Relaxed crystal structures

BaPoO3 (Imma), relaxed in r2SCAN:
{"group": "Imma", "cell": {"a": 6.209, "b": 8.745, "c": 6.248}, "sites": [["Ba", "4e", 0, 0.25, 0.5078], ["Po", "4a", 0, 0, 0], ["O", "4e", 0, 0.25, 0.0751], ["O", "8g", 0.25, 0.9587, 0.25]]}
